Relaxed structures from a DFT study of a vacancy of C next to interstitial H in C (Fd-3m)

They can include metastable forms, forms that only their symmetry keeps from distorting, and reference structures, such as a clean host or a free molecule. Many lattices were held, and may come from another functional. Learned potentials proposed many of the starting structures, and made any amorphous part.

A supercell with the defect (215 C and 1 H atoms, net moment 3 μB), relaxed in HSE06:
216
Lattice="0 0 10.6793 0 -10.6793 0 10.6793 0 0" pbc="T T T"
C 0.446 -10.235 0.445
C 4.002 -10.239 0.441
C 2.226 -8.455 0.445
C 9.346 -8.455 0.445
C 0.446 -6.675 0.445
C 4.004 -6.674 0.447
C 7.57 -6.672 0.441
C 2.221 -4.89 0.445
C 5.786 -4.896 0.446
C 9.351 -4.89 0.445
C 0.445 -3.115 0.445
C 4.005 -3.116 0.445
C 7.566 -3.115 0.445
C 2.22 -1.342 0.445
C 5.785 -1.336 0.445
C 9.348 -1.339 0.446
C 7.573 -10.243 0.45
H 6.079 -8.749 0.739
C 3.117 -9.342 1.332
C 10.236 -9.345 1.336
C 1.335 -7.565 1.336
C 8.455 -7.568 1.334
C 3.104 -5.773 1.338
C 6.672 -5.787 1.332
C 10.236 -5.784 1.335
C 1.333 -4.003 1.336
C 4.895 -4.005 1.336
C 8.456 -4.005 1.335
C 3.115 -2.226 1.335
C 6.676 -2.226 1.336
C 10.236 -2.227 1.335
C 8.463 -0.454 1.336
C 1.335 -0.446 1.335
C 4.899 -0.446 1.334
C 6.724 -9.394 1.384
C 4.794 -7.464 1.439
C 2.227 -10.234 2.224
C 5.79 -10.243 2.233
C 9.348 -10.236 2.227
C 0.446 -8.455 2.225
C 4.002 -8.451 2.23
C 7.573 -8.46 2.233
C 2.222 -6.674 2.228
C 5.781 -6.672 2.23
C 9.344 -6.676 2.224
C 0.445 -4.894 2.226
C 4.004 -4.891 2.228
C 7.564 -4.897 2.224
C 2.225 -3.115 2.226
C 5.785 -3.115 2.225
C 9.345 -3.116 2.226
C 0.446 -1.336 2.226
C 4.006 -1.335 2.224
C 7.567 -1.338 2.227
C 1.335 -9.345 3.115
C 4.899 -9.343 3.115
C 8.463 -9.346 3.123
C 3.102 -7.564 3.129
C 6.674 -7.568 3.115
C 10.235 -7.565 3.115
C 1.333 -5.784 3.117
C 4.894 -5.772 3.129
C 8.454 -5.786 3.114
C 3.114 -4.003 3.117
C 6.675 -4.005 3.115
C 10.234 -4.005 3.115
C 1.336 -2.225 3.115
C 4.895 -2.226 3.115
C 8.456 -2.227 3.116
C 6.676 -0.454 3.123
C 3.116 -0.444 3.114
C 10.236 -0.447 3.116
C 0.446 -10.235 4.005
C 4.006 -10.234 4.004
C 7.567 -10.236 4.008
C 2.22 -8.455 4.011
C 5.785 -8.455 4.005
C 9.348 -8.456 4.008
C 0.445 -6.675 4.006
C 4.003 -6.673 4.01
C 7.564 -6.676 4.004
C 2.225 -4.895 4.006
C 5.785 -4.89 4.011
C 9.345 -4.895 4.004
C 0.446 -3.115 4.005
C 4.005 -3.114 4.006
C 7.566 -3.116 4.005
C 2.226 -1.335 4.004
C 5.786 -1.339 4.008
C 9.345 -1.336 4.005
C 3.115 -9.345 4.896
C 6.676 -9.345 4.896
C 10.236 -9.345 4.896
C 1.333 -7.565 4.898
C 4.895 -7.565 4.896
C 8.455 -7.565 4.895
C 3.114 -5.784 4.898
C 6.675 -5.785 4.896
C 10.235 -5.785 4.895
C 1.335 -4.005 4.895
C 4.895 -4.003 4.898
C 8.455 -4.005 4.894
C 3.115 -2.225 4.894
C 6.675 -2.227 4.896
C 10.235 -2.226 4.895
C 1.336 -0.446 4.894
C 4.895 -0.446 4.895
C 8.456 -0.447 4.896
C 2.225 -10.236 5.784
C 5.785 -10.235 5.785
C 9.345 -10.235 5.785
C 0.445 -8.455 5.784
C 4.005 -8.455 5.785
C 7.566 -8.455 5.785
C 2.225 -6.675 5.786
C 5.786 -6.675 5.785
C 9.346 -6.675 5.784
C 0.446 -4.895 5.785
C 4.005 -4.895 5.786
C 7.566 -4.895 5.784
C 2.225 -3.115 5.785
C 5.785 -3.115 5.784
C 9.345 -3.115 5.785
C 0.446 -1.336 5.785
C 4.005 -1.336 5.784
C 7.566 -1.336 5.785
C 1.333 -9.346 6.672
C 4.895 -9.346 6.674
C 8.456 -9.345 6.675
C 3.115 -7.565 6.675
C 6.676 -7.565 6.674
C 10.238 -7.565 6.672
C 1.336 -5.785 6.675
C 4.896 -5.785 6.675
C 8.457 -5.784 6.672
C 3.115 -4.006 6.675
C 6.676 -4.003 6.672
C 10.235 -4.005 6.674
C 1.335 -2.226 6.674
C 4.895 -2.228 6.672
C 8.455 -2.225 6.675
C 3.114 -0.447 6.672
C 6.675 -0.446 6.674
C 10.234 -0.446 6.675
C 0.445 -10.236 7.564
C 4.004 -10.238 7.561
C 7.564 -10.234 7.566
C 2.221 -8.455 7.56
C 5.786 -8.455 7.566
C 9.351 -8.455 7.559
C 0.447 -6.675 7.564
C 4.007 -6.677 7.567
C 7.568 -6.674 7.561
C 2.226 -4.896 7.566
C 5.786 -4.89 7.56
C 9.346 -4.895 7.564
C 0.446 -3.115 7.565
C 4.005 -3.117 7.564
C 7.566 -3.115 7.564
C 2.225 -1.336 7.564
C 5.785 -1.342 7.559
C 9.345 -1.335 7.565
C 3.104 -9.347 8.443
C 8.47 -7.564 8.442
C 6.678 -5.774 8.443
C 4.894 -0.46 8.442
C 6.672 -9.342 8.456
C 10.236 -9.345 8.454
C 1.336 -7.565 8.455
C 4.899 -7.569 8.457
C 3.117 -5.787 8.456
C 10.238 -5.784 8.453
C 1.336 -4.006 8.455
C 4.896 -4.006 8.455
C 8.457 -4.003 8.453
C 3.114 -2.229 8.453
C 6.675 -2.226 8.454
C 10.235 -2.225 8.454
C 1.333 -0.447 8.453
C 8.454 -0.444 8.456
C 2.222 -10.238 9.343
C 5.782 -10.239 9.341
C 9.344 -10.234 9.345
C 0.446 -8.455 9.344
C 4.004 -8.457 9.343
C 7.57 -8.451 9.341
C 2.227 -6.677 9.346
C 5.787 -6.674 9.343
C 9.35 -6.673 9.343
C 0.447 -4.895 9.344
C 4.007 -4.897 9.346
C 7.568 -4.891 9.343
C 2.225 -3.117 9.344
C 5.786 -3.116 9.344
C 9.346 -3.114 9.344
C 0.445 -1.336 9.344
C 4.004 -1.341 9.343
C 7.564 -1.335 9.345
C 4.794 -9.448 10.134
C 6.779 -7.464 10.134
C 1.335 -9.346 10.234
C 8.455 -9.344 10.238
C 3.118 -7.569 10.238
C 10.237 -7.565 10.234
C 1.336 -5.785 10.235
C 4.899 -5.787 10.238
C 8.47 -5.772 10.233
C 3.115 -4.006 10.235
C 6.676 -4.005 10.234
C 10.238 -4.003 10.234
C 1.333 -2.228 10.234
C 4.895 -2.227 10.234
C 8.455 -2.226 10.235
C 3.103 -0.46 10.233
C 6.674 -0.446 10.238
C 10.235 -0.446 10.235

A supercell with the defect (215 C and 1 H atoms, net moment 1 μB), relaxed in HSE06:
216
Lattice="0 0 10.6793 0 -10.6793 0 10.6793 0 0" pbc="T T T"
C 0.446 -10.235 0.445
C 4.012 -10.219 0.446
C 2.223 -8.453 0.444
C 9.345 -8.456 0.446
C 0.444 -6.674 0.444
C 3.996 -6.673 0.445
C 7.557 -6.686 0.442
C 2.218 -4.889 0.444
C 5.783 -4.898 0.443
C 9.346 -4.894 0.445
C 0.445 -3.115 0.445
C 4.005 -3.114 0.445
C 7.564 -3.116 0.445
C 2.224 -1.336 0.446
C 5.786 -1.332 0.446
C 9.351 -1.341 0.447
C 7.583 -10.248 0.46
H 6.134 -8.769 0.796
C 3.113 -9.34 1.334
C 10.236 -9.346 1.336
C 1.333 -7.564 1.335
C 8.453 -7.574 1.336
C 3.099 -5.772 1.335
C 6.668 -5.793 1.329
C 10.233 -5.785 1.334
C 1.332 -4.002 1.335
C 4.894 -4.005 1.334
C 8.453 -4.007 1.334
C 3.116 -2.224 1.335
C 6.676 -2.226 1.336
C 10.237 -2.229 1.335
C 8.469 -0.458 1.337
C 1.336 -0.445 1.335
C 4.904 -0.439 1.335
C 6.746 -9.406 1.407
C 4.783 -7.478 1.418
C 2.226 -10.233 2.224
C 5.8 -10.248 2.243
C 9.352 -10.239 2.23
C 0.445 -8.455 2.225
C 3.998 -8.452 2.228
C 7.587 -8.47 2.248
C 2.22 -6.673 2.226
C 5.782 -6.685 2.218
C 9.343 -6.677 2.223
C 0.444 -4.895 2.225
C 4.003 -4.893 2.225
C 7.562 -4.9 2.222
C 2.225 -3.114 2.225
C 5.785 -3.116 2.224
C 9.345 -3.118 2.225
C 0.447 -1.337 2.226
C 4.008 -1.331 2.223
C 7.569 -1.341 2.229
C 1.335 -9.345 3.116
C 4.901 -9.345 3.114
C 8.472 -9.348 3.132
C 3.101 -7.564 3.128
C 6.675 -7.574 3.114
C 10.235 -7.566 3.115
C 1.332 -5.784 3.116
C 4.892 -5.779 3.122
C 8.452 -5.788 3.113
C 3.114 -4.003 3.115
C 6.674 -4.007 3.113
C 10.234 -4.006 3.115
C 1.336 -2.225 3.115
C 4.896 -2.225 3.115
C 8.456 -2.229 3.116
C 6.677 -0.458 3.129
C 3.117 -0.444 3.114
C 10.239 -0.448 3.117
C 0.447 -10.236 4.006
C 4.006 -10.233 4.004
C 7.57 -10.239 4.012
C 2.219 -8.455 4.01
C 5.785 -8.456 4.005
C 9.353 -8.457 4.013
C 0.444 -6.674 4.005
C 4.002 -6.675 4.007
C 7.563 -6.677 4.003
C 2.224 -4.894 4.004
C 5.785 -4.893 4.007
C 9.344 -4.896 4.003
C 0.445 -3.116 4.005
C 4.005 -3.114 4.004
C 7.565 -3.118 4.005
C 2.226 -1.335 4.004
C 5.787 -1.342 4.011
C 9.346 -1.337 4.006
C 3.115 -9.345 4.895
C 6.676 -9.346 4.896
C 10.239 -9.345 4.899
C 1.332 -7.564 4.897
C 4.895 -7.565 4.895
C 8.455 -7.566 4.895
C 3.113 -5.783 4.896
C 6.674 -5.785 4.894
C 10.234 -5.785 4.893
C 1.335 -4.005 4.894
C 4.894 -4.003 4.895
C 8.455 -4.006 4.894
C 3.115 -2.225 4.894
C 6.675 -2.229 4.897
C 10.235 -2.226 4.895
C 1.336 -0.446 4.895
C 4.896 -0.446 4.895
C 8.457 -0.448 4.899
C 2.225 -10.235 5.784
C 5.785 -10.235 5.785
C 9.346 -10.236 5.786
C 0.446 -8.455 5.785
C 4.004 -8.454 5.784
C 7.565 -8.455 5.784
C 2.224 -6.674 5.784
C 5.784 -6.674 5.783
C 9.345 -6.674 5.783
C 0.445 -4.895 5.784
C 4.004 -4.893 5.784
C 7.565 -4.894 5.783
C 2.225 -3.115 5.784
C 5.785 -3.115 5.785
C 9.345 -3.116 5.785
C 0.446 -1.336 5.785
C 4.005 -1.335 5.784
C 7.566 -1.337 5.786
C 1.333 -9.345 6.672
C 4.895 -9.344 6.673
C 8.456 -9.345 6.674
C 3.113 -7.564 6.672
C 6.675 -7.564 6.672
C 10.237 -7.564 6.671
C 1.335 -5.784 6.674
C 4.894 -5.783 6.672
C 8.456 -5.784 6.671
C 3.114 -4.004 6.674
C 6.675 -4.002 6.672
C 10.234 -4.005 6.674
C 1.335 -2.225 6.674
C 4.894 -2.226 6.674
C 8.455 -2.225 6.676
C 3.114 -0.446 6.673
C 6.675 -0.446 6.675
C 10.235 -0.446 6.676
C 0.445 -10.235 7.564
C 4.003 -10.234 7.561
C 7.564 -10.234 7.565
C 2.219 -8.453 7.558
C 5.784 -8.453 7.562
C 9.35 -8.455 7.558
C 0.445 -6.674 7.563
C 4.004 -6.674 7.562
C 7.566 -6.673 7.559
C 2.225 -4.894 7.564
C 5.784 -4.889 7.558
C 9.344 -4.894 7.564
C 0.445 -3.115 7.564
C 4.004 -3.114 7.564
C 7.565 -3.114 7.565
C 2.225 -1.335 7.564
C 5.786 -1.336 7.563
C 9.344 -1.335 7.566
C 3.1 -9.344 8.44
C 4.894 -7.563 8.448
C 8.467 -7.564 8.44
C 6.675 -5.772 8.439
C 4.892 -0.449 8.447
C 6.674 -9.34 8.452
C 10.235 -9.345 8.454
C 1.333 -7.564 8.453
C 3.114 -5.784 8.454
C 10.235 -5.783 8.453
C 1.335 -4.004 8.454
C 4.894 -4.004 8.454
C 8.455 -4.003 8.453
C 3.114 -2.225 8.454
C 6.675 -2.224 8.456
C 10.234 -2.225 8.455
C 1.333 -0.446 8.453
C 8.453 -0.444 8.456
C 2.222 -10.233 9.342
C 9.344 -10.233 9.346
C 0.444 -8.454 9.344
C 7.567 -8.453 9.338
C 3.997 -8.449 9.336
C 2.223 -6.674 9.343
C 5.785 -6.673 9.335
C 9.347 -6.675 9.342
C 0.444 -4.894 9.343
C 4.005 -4.896 9.345
C 7.564 -4.893 9.342
C 2.225 -3.114 9.344
C 5.785 -3.114 9.345
C 9.344 -3.114 9.344
C 0.445 -1.335 9.344
C 4.005 -1.334 9.344
C 7.563 -1.331 9.347
C 5.786 -10.22 9.351
C 4.799 -9.403 10.138
C 6.757 -7.479 10.122
C 1.333 -9.344 10.234
C 8.454 -9.345 10.24
C 3.109 -7.563 10.234
C 10.234 -7.565 10.234
C 1.332 -5.783 10.233
C 4.896 -5.788 10.235
C 8.461 -5.78 10.231
C 3.114 -4.004 10.234
C 6.674 -4.005 10.234
C 10.235 -4.003 10.233
C 1.334 -2.225 10.234
C 4.896 -2.224 10.235
C 8.454 -2.225 10.235
C 3.109 -0.449 10.232
C 6.675 -0.439 10.243
C 10.235 -0.446 10.235
